Relaxed structures: C2 Ni5Ge3(100) on P63/mmc PtSn(10-11)

2 cells of Ni5Ge3(100) on 3 of PtSn(10-11), with [01-1] along [1-10-1]; the film is strained by −1.5% and −1.9% in the plane and +2.0% along its normal. The learned potential PET-MAD placed the film on the substrate, for up to three pairs of terminations. DFT then relaxed up to 6 Å on each side of the interface, with the rest of the substrate held and the rest of the film rigid, and the same atoms of each slab alone.

The interface (36 Ge, 60 Ni, 24 Pt and 24 Sn atoms), relaxed in r2SCAN+rVV10:
144
Lattice="-6.1921 -6.5315 0 6.1921 -6.5315 0 0 0 38.4" pbc="T T F"
Sn -4.124 -5.199 6.902
Sn 0.004 -5.199 6.902
Sn 4.132 -5.199 6.902
Pt 0.005 -9.956 7.217
Pt -2.059 -3.424 7.217
Pt 2.069 -3.424 7.217
Sn -2.06 -8.313 7.343
Sn 2.068 -8.313 7.343
Sn 0.004 -1.781 7.343
Pt -0.002 -12.432 8.538
Pt -2.066 -5.901 8.538
Pt 2.062 -5.901 8.538
Sn 0.002 -9.95 9.857
Sn -2.062 -3.418 9.857
Sn 2.066 -3.419 9.857
Pt -2.063 -8.135 10.122
Pt 2.065 -8.135 10.122
Pt 0.001 -1.603 10.122
Sn -4.126 -6.339 10.327
Sn 0.002 -6.339 10.327
Sn 4.13 -6.339 10.327
Pt -2.064 -10.445 11.589
Pt 2.064 -10.445 11.589
Pt 0 -3.913 11.589
Sn -2.074 -7.992 12.832
Sn 2.08 -8.008 12.803
Sn 0.004 -1.472 12.839
Pt 0.024 -6.192 13.041
Pt 4.112 -6.237 13.005
Pt -4.119 -6.204 13.108
Sn -0.004 -10.984 13.283
Sn -2.061 -4.443 13.376
Sn 2.073 -4.392 13.364
Pt 0.044 -8.518 14.469
Pt 4.125 -8.519 14.534
Pt -4.153 -8.507 14.587
Sn 0.157 -6.034 15.72
Sn 4.027 -5.98 15.655
Pt -0.057 -10.838 15.957
Sn -4.071 -6.173 15.964
Pt -2.027 -4.201 16.132
Sn -1.987 -8.904 16.185
Sn 2.009 -9.221 16.284
Pt 2.092 -4.188 16.262
Sn -0.003 -2.399 16.386
Pt 2.199 -6.935 17.346
Pt -1.7 -6.508 17.501
Pt 5.821 -6.512 17.455
Ni 1.385 -11.341 18.096
Ni 0.689 -5.197 18.275
Ni -1.735 -2.04 18.421
Ni -2.072 -8.723 18.647
Ge -2.629 -4.316 18.691
Ge 2.859 -4.17 18.718
Ge -0.027 -9.848 19.078
Ni 0.091 -7.5 19.101
Ni 2.174 -8.792 19.306
Ni 3.568 -6.34 19.282
Ge 0.047 -3.323 19.334
Ni -3.359 -6.512 19.412
Ni 0.424 -1.124 19.402
Ni -0.929 -5.484 20.007
Ni -0.444 -12.007 20.11
Ni -3.84 -8.796 20.265
Ni 1.763 -10.937 20.526
Ni -1.843 -10.086 20.663
Ge 1.651 -6.892 20.721
Ni 1.452 -4.61 20.682
Ni -2.011 -3.351 20.731
Ge -1.65 -7.652 20.774
Ge 4.67 -7.625 20.83
Ge -4.788 -6.718 21.18
Ni 0.467 -8.846 21.486
Ni -2.626 -5.691 21.738
Ni 3.593 -5.711 21.7
Ni 0.367 -2.382 21.662
Ge -0.585 -11.128 22.331
Ge -0.589 -4.623 22.273
Ge 2.472 -9.756 22.377
Ge 2.49 -3.328 22.366
Ni -1.62 -8.766 22.926
Ni 1.466 -5.662 22.966
Ni -1.64 -2.224 23.012
Ni -4.691 -5.521 23.092
Ge 0.432 -7.641 23.659
Ge 0.456 -1.106 23.741
Ge -2.633 -6.786 23.766
Ge 3.535 -6.776 23.756
Ni -2.518 -4.496 23.95
Ni 3.674 -4.496 23.95
Ni 0.543 -9.925 23.95
Ni 0.543 -3.393 23.95
Ni -0.375 -12.114 24.686
Ni -3.492 -8.849 24.655
Ni 2.7 -8.849 24.655
Ni -0.375 -5.582 24.686
Ni -1.35 -7.761 25.391
Ni 4.842 -7.761 25.391
Ni -4.41 -6.66 25.389
Ni 1.782 -6.66 25.389
Ge 1.87 -10.906 25.597
Ge -1.225 -10.046 25.618
Ge 1.87 -4.375 25.597
Ge -1.225 -3.514 25.618
Ni 0.84 -8.883 26.319
Ni -2.251 -5.526 26.332
Ni 3.941 -5.526 26.332
Ni 0.84 -2.351 26.319
Ge -3.284 -7.878 26.993
Ge 2.908 -7.878 26.993
Ge -0.188 -6.556 26.99
Ge 6.004 -6.556 26.99
Ni -1.211 -8.87 27.685
Ni -4.322 -5.516 27.662
Ni 1.87 -5.516 27.662
Ni -1.211 -2.338 27.685
Ge 0.858 -9.976 28.446
Ge -2.235 -4.434 28.437
Ge 3.957 -4.434 28.437
Ge 0.858 -3.444 28.446
Ni 0.944 -7.633 28.73
Ni -2.21 -6.765 28.737
Ni 3.982 -6.765 28.737
Ni 0.944 -1.102 28.73
Ni -0.15 -11.986 29.143
Ni -0.15 -5.455 29.143
Ni -3.234 -8.981 29.156
Ni 2.958 -8.981 29.156
Ni -4.121 -4.75 30.044
Ni 2.071 -4.75 30.044
Ni -1.029 -9.707 30.058
Ni -1.029 -3.176 30.058
Ge -0.712 -7.47 30.544
Ge -0.712 -0.938 30.544
Ge -3.798 -6.974 30.598
Ge 2.394 -6.974 30.598
Ni 1.185 -8.967 30.905
Ni -1.907 -5.48 30.927
Ni 4.285 -5.48 30.927
Ni 1.185 -2.435 30.905
Ge 0.196 -11.117 31.488
Ge -2.913 -9.875 31.496
Ge 0.196 -4.585 31.488
Ge -2.913 -3.343 31.496

The strained slab of C2 Ni5Ge3(100) alone (36 Ge and 60 Ni atoms), relaxed in r2SCAN+rVV10:
96
Lattice="-6.1921 -6.5315 0 6.1921 -6.5315 0 0 0 25.92" pbc="T T F"
Ni -1.865 -8.911 6.549
Ni -1.866 -2.381 6.549
Ni -4.963 -5.524 6.551
Ni 1.232 -5.524 6.552
Ge 0.196 -9.972 6.843
Ge -2.901 -4.467 6.844
Ge 3.294 -4.466 6.844
Ge 0.195 -3.441 6.842
Ni 0.183 -7.643 7.087
Ni -2.925 -6.798 7.087
Ni 3.271 -6.798 7.087
Ni 0.182 -1.112 7.087
Ni -0.866 -12.014 7.758
Ni 2.233 -8.962 7.765
Ni -0.869 -5.483 7.755
Ni 2.232 -2.432 7.764
Ni 1.259 -11.031 8.723
Ni -1.823 -9.939 8.72
Ge -1.531 -7.633 8.695
Ge 4.661 -7.634 8.697
Ge -4.63 -6.804 8.703
Ge 1.564 -6.803 8.702
Ni 1.254 -4.499 8.725
Ni -1.823 -3.409 8.72
Ni 0.445 -8.773 9.527
Ni -2.656 -5.659 9.519
Ni 3.536 -5.658 9.52
Ni 0.445 -2.241 9.528
Ge -0.589 -11.218 10.195
Ge 2.51 -9.765 10.193
Ge -0.59 -4.687 10.197
Ge 2.51 -3.234 10.193
Ni -1.609 -8.758 10.893
Ni -4.703 -5.673 10.901
Ni 1.489 -5.673 10.901
Ni -1.609 -2.227 10.893
Ge 0.448 -7.655 11.608
Ge -2.649 -6.784 11.59
Ge 3.544 -6.784 11.59
Ge 0.448 -1.124 11.608
Ni 0.537 -9.934 11.808
Ni -2.524 -4.506 11.808
Ni 3.668 -4.506 11.808
Ni 0.537 -3.403 11.808
Ni -0.381 -12.123 12.543
Ni -3.497 -8.858 12.513
Ni 2.695 -8.858 12.513
Ni -0.381 -5.592 12.543
Ni -1.356 -7.771 13.248
Ni 4.837 -7.771 13.248
Ni -4.416 -6.67 13.247
Ni 1.776 -6.67 13.247
Ge 1.864 -10.916 13.454
Ge -1.231 -10.055 13.476
Ge 1.864 -4.384 13.454
Ge -1.231 -3.523 13.476
Ni 0.834 -8.892 14.176
Ni -2.257 -5.536 14.189
Ni 3.935 -5.536 14.189
Ni 0.834 -2.361 14.176
Ge -0.194 -6.565 14.848
Ge 5.999 -6.565 14.848
Ge -3.29 -7.888 14.851
Ge 2.902 -7.888 14.851
Ni -1.217 -8.879 15.542
Ni -4.328 -5.526 15.519
Ni 1.864 -5.526 15.519
Ni -1.217 -2.348 15.542
Ge 0.852 -9.985 16.303
Ge -2.241 -4.444 16.295
Ge 3.951 -4.444 16.295
Ge 0.852 -3.454 16.303
Ni 0.938 -7.643 16.588
Ni -2.216 -6.775 16.595
Ni 3.976 -6.774 16.595
Ni 0.938 -1.111 16.588
Ni -0.156 -11.995 17.001
Ni -3.24 -8.991 17.014
Ni 2.952 -8.991 17.014
Ni -0.156 -5.464 17.001
Ni -1.035 -9.717 17.915
Ni -4.127 -4.759 17.902
Ni 2.066 -4.759 17.902
Ni -1.035 -3.185 17.915
Ge -0.718 -7.479 18.401
Ge -0.718 -0.948 18.401
Ge -3.804 -6.983 18.456
Ge 2.389 -6.983 18.456
Ni 1.179 -8.976 18.763
Ni -1.913 -5.49 18.784
Ni 4.279 -5.49 18.784
Ni 1.179 -2.445 18.763
Ge 0.19 -11.126 19.346
Ge 0.19 -4.595 19.346
Ge -2.919 -9.884 19.354
Ge -2.919 -3.353 19.354

The interface (36 Ge, 60 Ni, 24 Pt and 24 Sn atoms), relaxed in r2SCAN+rVV10:
144
Lattice="-6.1921 -6.5315 0 6.1921 -6.5315 0 0 0 38.4" pbc="T T F"
Sn -4.124 -5.199 6.701
Sn 0.004 -5.199 6.701
Sn 4.132 -5.199 6.701
Pt 0.005 -9.956 7.017
Pt -2.059 -3.424 7.017
Pt 2.069 -3.424 7.017
Sn -2.06 -8.313 7.141
Sn 2.068 -8.313 7.141
Sn 0.004 -1.781 7.141
Pt -0.002 -12.432 8.337
Pt -2.066 -5.901 8.337
Pt 2.062 -5.901 8.337
Sn 0.002 -9.95 9.656
Sn -2.062 -3.418 9.656
Sn 2.066 -3.419 9.656
Pt -2.063 -8.135 9.921
Pt 2.065 -8.135 9.921
Pt 0.001 -1.603 9.921
Sn -4.126 -6.339 10.126
Sn 0.002 -6.339 10.126
Sn 4.13 -6.339 10.126
Pt -2.064 -10.445 11.388
Pt 2.064 -10.445 11.388
Pt 0 -3.913 11.388
Sn -2.04 -7.983 12.617
Sn 2.011 -8.015 12.62
Sn 0.026 -1.452 12.6
Pt 4.104 -6.235 12.813
Pt -4.13 -6.183 12.881
Pt 0.01 -6.192 12.882
Sn -0.011 -10.94 13.118
Sn 2.065 -4.424 13.141
Sn -2.061 -4.482 13.221
Pt 4.114 -8.559 14.23
Pt -4.077 -8.491 14.294
Pt -0.041 -8.479 14.383
Sn 4.083 -5.936 15.472
Sn -4.106 -6.103 15.676
Sn -0.026 -6.08 15.696
Pt 0.087 -10.78 15.858
Pt 2.018 -4.175 15.895
Sn -0.054 -2.445 15.898
Sn 2.121 -8.884 15.997
Sn -2.056 -9.026 16.12
Pt -2.075 -4.248 16.074
Pt 5.983 -6.705 17.108
Pt 2.206 -6.558 17.253
Pt -2.059 -6.66 17.445
Ge 1.03 -4.036 18.135
Ge 0.972 -10.495 18.154
Ni 3.136 -9.205 18.328
Ni -3.003 -9.38 18.518
Ni 0.187 -6.146 18.856
Ni -3.266 -4.949 19.027
Ge -0.769 -1.622 19.011
Ge -0.948 -8.224 19.138
Ge -3.777 -7.299 19.334
Ni -5.596 -5.937 19.306
Ni -1.008 -3.921 19.429
Ge 2.236 -7.433 19.532
Ni -0.882 -10.446 19.629
Ni 2.433 -5.107 19.591
Ni 1.295 -2.911 20.2
Ni 4.522 -6.226 20.287
Ni 1.546 -9.726 20.421
Ni -1.672 -6.253 20.429
Ni 3.833 -8.57 20.787
Ni -2.627 -8.567 20.962
Ni 0.361 -7.528 21.002
Ge 0.523 -5.145 21.057
Ni 0.211 -0.972 21.145
Ge -2.661 -4.298 21.226
Ge 3.628 -4.298 21.316
Ge 0.412 -11.646 21.397
Ni -3.709 -6.371 21.854
Ni 2.566 -6.4 21.874
Ni -0.513 -9.636 22.009
Ni -0.469 -3.248 21.966
Ge 1.548 -8.661 22.645
Ge -1.579 -7.28 22.63
Ge 4.596 -7.322 22.642
Ge 1.578 -2.16 22.592
Ni -2.582 -9.646 23.337
Ni 0.509 -6.267 23.259
Ni -2.577 -3.107 23.275
Ni -5.657 -6.334 23.393
Ge -0.51 -10.82 24.036
Ge -3.606 -5.15 24.014
Ge 2.586 -5.15 24.014
Ge -0.51 -4.289 24.036
Ni -0.421 -8.536 24.242
Ni -3.482 -7.433 24.242
Ni 2.71 -7.433 24.242
Ni -0.421 -2.005 24.242
Ni 1.737 -9.612 24.947
Ni 1.736 -3.08 24.947
Ni -1.339 -6.347 24.978
Ni 4.853 -6.347 24.978
Ni 0.818 -11.801 25.681
Ni 0.818 -5.269 25.681
Ni -2.314 -4.168 25.683
Ni 3.878 -4.168 25.683
Ge -2.189 -8.415 25.91
Ge 4.003 -8.415 25.91
Ge 0.906 -7.555 25.889
Ge 0.906 -1.023 25.889
Ni -0.11 -9.611 26.615
Ni -0.11 -3.079 26.615
Ni -3.212 -6.42 26.657
Ni 2.98 -6.42 26.657
Ge 1.977 -10.594 27.266
Ge -1.132 -5.41 27.276
Ge 5.06 -5.41 27.276
Ge 1.977 -4.062 27.266
Ni -2.218 -9.466 27.937
Ni -2.218 -2.935 27.937
Ni -5.23 -6.261 28.065
Ni 0.962 -6.261 28.065
Ge -0.094 -8.45 28.631
Ge -0.094 -1.918 28.631
Ge -3.203 -7.489 28.823
Ge 2.989 -7.489 28.823
Ni -2.941 -5.101 28.98
Ni 3.251 -5.101 28.98
Ni -0.311 -10.727 29.06
Ni -0.311 -4.195 29.06
Ni 1.978 -9.599 29.423
Ni 1.978 -3.067 29.423
Ni -1.049 -6.515 29.543
Ni 5.144 -6.515 29.543
Ni -1.823 -8.86 30.356
Ni -5.168 -7.486 30.36
Ni 1.024 -7.486 30.36
Ni -1.823 -2.329 30.356
Ge -4.887 -5.218 30.545
Ge 1.305 -5.218 30.545
Ge -1.657 -11.127 31.042
Ni -2.976 -6.57 31.047
Ni 3.216 -6.57 31.047
Ge -1.657 -4.595 31.042
Ni 0.361 -9.752 31.238
Ni 0.361 -3.22 31.238
Ge -3.753 -8.727 31.713
Ge 2.439 -8.727 31.713

The strained slab of C2 Ni5Ge3(100) alone (36 Ge and 60 Ni atoms), relaxed in r2SCAN+rVV10:
96
Lattice="-6.1921 -6.5315 0 6.1921 -6.5315 0 0 0 26.88" pbc="T T F"
Ge 1.041 -10.492 6.654
Ge 1.041 -3.961 6.654
Ni -3.061 -9.49 7.224
Ni 3.131 -9.49 7.224
Ni 0.217 -12.662 7.366
Ge -1.067 -8.141 7.424
Ni 0.217 -6.131 7.366
Ge -1.067 -1.61 7.424
Ge -4.054 -7.483 7.794
Ge 2.138 -7.483 7.794
Ni -0.885 -10.416 8.062
Ni -3.802 -5.231 8.053
Ni 2.39 -5.231 8.054
Ni -0.885 -3.884 8.062
Ni -1.703 -6.195 8.834
Ni 4.49 -6.195 8.834
Ni 1.475 -9.622 8.956
Ni 1.475 -3.091 8.956
Ni -2.505 -8.485 9.401
Ni 3.688 -8.485 9.401
Ni 0.238 -7.555 9.443
Ni 0.238 -1.024 9.442
Ge 0.491 -11.723 9.597
Ge 0.491 -5.191 9.597
Ge -2.628 -4.247 9.736
Ge 3.564 -4.247 9.736
Ni -3.671 -6.41 10.368
Ni 2.521 -6.411 10.368
Ni -0.507 -9.741 10.46
Ni -0.507 -3.209 10.461
Ge 1.507 -8.62 11.124
Ge -1.576 -7.258 11.122
Ge 4.616 -7.258 11.122
Ge 1.508 -2.089 11.124
Ni -2.605 -9.627 11.78
Ni -5.697 -6.278 11.762
Ni 0.495 -6.277 11.762
Ni -2.605 -3.095 11.78
Ge -0.529 -10.807 12.512
Ge -3.624 -5.137 12.49
Ge 2.568 -5.137 12.49
Ge -0.529 -4.276 12.512
Ni -0.439 -8.523 12.718
Ni -3.5 -7.42 12.718
Ni 2.692 -7.42 12.718
Ni -0.439 -1.992 12.718
Ni 1.718 -9.599 13.423
Ni 1.718 -3.068 13.423
Ni -1.358 -6.334 13.454
Ni 4.834 -6.334 13.454
Ni 0.8 -11.788 14.157
Ni 0.8 -5.256 14.157
Ni -2.332 -4.155 14.159
Ni 3.86 -4.155 14.159
Ge -2.208 -8.402 14.386
Ge 3.985 -8.402 14.386
Ge 0.888 -7.542 14.364
Ge 0.888 -1.01 14.364
Ni -0.129 -9.598 15.091
Ni -3.231 -6.408 15.133
Ni 2.961 -6.407 15.133
Ni -0.129 -3.066 15.091
Ge 1.959 -10.581 15.742
Ge 1.959 -4.049 15.742
Ge -1.151 -5.398 15.752
Ge 5.042 -5.398 15.752
Ni -2.237 -9.454 16.413
Ni -2.237 -2.922 16.413
Ni -5.248 -6.248 16.541
Ni 0.944 -6.248 16.541
Ge -0.112 -8.437 17.107
Ge -0.112 -1.905 17.107
Ge -3.221 -7.476 17.299
Ge 2.971 -7.476 17.299
Ni -0.329 -10.714 17.536
Ni -2.959 -5.088 17.456
Ni 3.233 -5.088 17.456
Ni -0.329 -4.182 17.536
Ni 1.96 -9.586 17.899
Ni 1.96 -3.054 17.899
Ni -1.067 -6.502 18.018
Ni 5.125 -6.502 18.018
Ni -1.842 -8.847 18.832
Ni -5.186 -7.473 18.836
Ni 1.006 -7.473 18.836
Ni -1.842 -2.316 18.832
Ge -4.906 -5.205 19.021
Ge 1.286 -5.205 19.021
Ge -1.676 -11.114 19.518
Ni -2.994 -6.557 19.523
Ni 3.198 -6.557 19.523
Ge -1.676 -4.582 19.518
Ni 0.342 -9.739 19.714
Ni 0.342 -3.207 19.714
Ge -3.772 -8.715 20.188
Ge 2.421 -8.714 20.188

The interface (36 Ge, 60 Ni, 24 Pt and 24 Sn atoms), relaxed in r2SCAN+rVV10:
144
Lattice="-6.1921 -6.5315 0 6.1921 -6.5315 0 0 0 38.4" pbc="T T F"
Pt -4.126 -7.63 6.724
Pt 0.002 -7.631 6.724
Pt 4.13 -7.63 6.724
Sn -4.123 -5.219 7.578
Sn 0.005 -5.219 7.578
Sn 4.133 -5.219 7.578
Pt 0.005 -10.052 7.974
Pt -2.059 -3.521 7.974
Pt 2.069 -3.521 7.974
Sn -2.059 -8.274 8.176
Sn 2.069 -8.274 8.176
Sn 0.005 -1.742 8.176
Pt 0 -12.357 9.427
Pt -2.064 -5.825 9.427
Pt 2.064 -5.825 9.427
Sn 0.003 -9.921 10.665
Sn -2.061 -3.39 10.665
Sn 2.067 -3.39 10.665
Pt -2.062 -8.132 10.912
Pt 2.066 -8.132 10.912
Pt 0.002 -1.6 10.912
Sn -4.126 -6.342 11.136
Sn 0.002 -6.342 11.136
Sn 4.13 -6.342 11.136
Pt -2.07 -10.425 12.414
Pt 2.05 -10.445 12.385
Pt 0.024 -3.893 12.402
Sn -2.065 -7.996 13.65
Sn -0.019 -1.456 13.649
Sn 2.09 -8.037 13.688
Pt -4.117 -6.263 13.793
Pt 0.039 -6.192 13.848
Pt 4.081 -6.193 13.866
Sn 0.003 -10.963 14.136
Sn -2.055 -4.358 14.076
Sn 2.054 -4.39 14.266
Pt -0.029 -8.482 15.349
Pt -4.187 -8.523 15.475
Pt 4.191 -8.428 15.467
Sn -4.12 -5.967 16.402
Sn 0.098 -6.111 16.587
Sn 4.066 -5.904 16.6
Pt -1.993 -4.464 16.725
Pt 0.113 -10.798 16.845
Sn 2.19 -9.093 17.129
Sn -2.077 -8.925 17.091
Pt 2.001 -4.261 17.169
Sn -0.076 -2.158 17.315
Ni 1.924 -6.84 18.294
Ni -4.383 -7.206 18.516
Ni -1.46 -10.694 18.8
Ge -2.23 -6.088 18.933
Ni -1.081 -3.913 18.959
Ge 0.717 -11.738 19.182
Ni 0.919 -9.376 19.349
Ni 3.588 -8.547 19.352
Ge 0.855 -5.132 19.43
Ni 1.137 -2.868 19.412
Ni -2.435 -8.374 19.505
Ge 3.902 -6.289 19.456
Ni -0.222 -7.233 19.95
Ni -0.237 -0.871 19.954
Ni -3.298 -4.266 20.071
Ni 3.004 -4.186 20.369
Ge -0.893 -9.43 20.915
Ni -4.243 -6.415 20.87
Ni -0.985 -11.761 21.012
Ni 1.985 -6.448 20.952
Ni -1.199 -5.24 21.001
Ge -0.916 -2.893 21.027
Ge 2.16 -8.714 21.185
Ge -3.998 -8.664 21.28
Ni 1.115 -10.666 21.82
Ni 4.22 -7.493 21.835
Ni 1.052 -4.146 21.841
Ni -1.952 -7.494 21.863
Ge -6.081 -6.539 22.514
Ge 0.092 -6.498 22.491
Ge -3.043 -5.132 22.482
Ge 3.171 -5.12 22.538
Ni -0.953 -10.57 23.177
Ni 2.154 -7.461 23.232
Ni -0.973 -4.059 23.196
Ni -4.027 -7.425 23.256
Ge 1.108 -9.483 23.915
Ge -1.975 -8.611 23.925
Ge 4.209 -8.611 23.926
Ge 1.109 -2.949 23.927
Ni 1.203 -11.762 24.134
Ni -1.859 -6.333 24.134
Ni 4.333 -6.333 24.134
Ni 1.203 -5.23 24.134
Ni -2.832 -4.154 24.84
Ni 3.36 -4.154 24.84
Ni 0.284 -7.419 24.87
Ni 0.284 -0.888 24.87
Ni -0.69 -9.598 25.575
Ni -3.751 -8.497 25.574
Ni 2.442 -8.497 25.574
Ni -0.69 -3.067 25.575
Ge -0.566 -11.883 25.802
Ge -3.663 -6.212 25.781
Ge 2.529 -6.212 25.781
Ge -0.566 -5.351 25.802
Ni 1.499 -10.72 26.503
Ni -1.592 -7.363 26.516
Ni 4.601 -7.363 26.516
Ni 1.499 -4.188 26.503
Ge -2.625 -9.715 27.177
Ge 0.472 -8.393 27.174
Ge -2.625 -3.184 27.177
Ge 0.472 -1.861 27.174
Ni -3.662 -7.353 27.846
Ni 2.53 -7.353 27.846
Ni -0.552 -10.707 27.869
Ni -0.552 -4.175 27.869
Ge -1.576 -6.271 28.622
Ge 4.617 -6.271 28.622
Ge -4.675 -5.281 28.63
Ge 1.517 -5.281 28.63
Ni 1.604 -9.47 28.914
Ni -1.551 -8.602 28.922
Ni 1.604 -2.939 28.914
Ni -1.551 -2.071 28.922
Ni 0.51 -7.292 29.328
Ni -2.574 -4.287 29.341
Ni 3.618 -4.287 29.341
Ni 0.51 -0.76 29.328
Ni -0.369 -11.544 30.242
Ni -3.461 -6.587 30.228
Ni 2.731 -6.587 30.228
Ni -0.369 -5.013 30.242
Ge -0.053 -9.307 30.728
Ge -0.053 -2.775 30.728
Ge -3.138 -8.811 30.782
Ge 3.054 -8.811 30.782
Ni 1.845 -10.804 31.09
Ni -1.247 -7.317 31.111
Ni 4.945 -7.317 31.111
Ni 1.845 -4.272 31.09
Ge -5.337 -6.422 31.673
Ge 0.855 -6.422 31.673
Ge -2.254 -5.18 31.68
Ge 3.938 -5.18 31.68
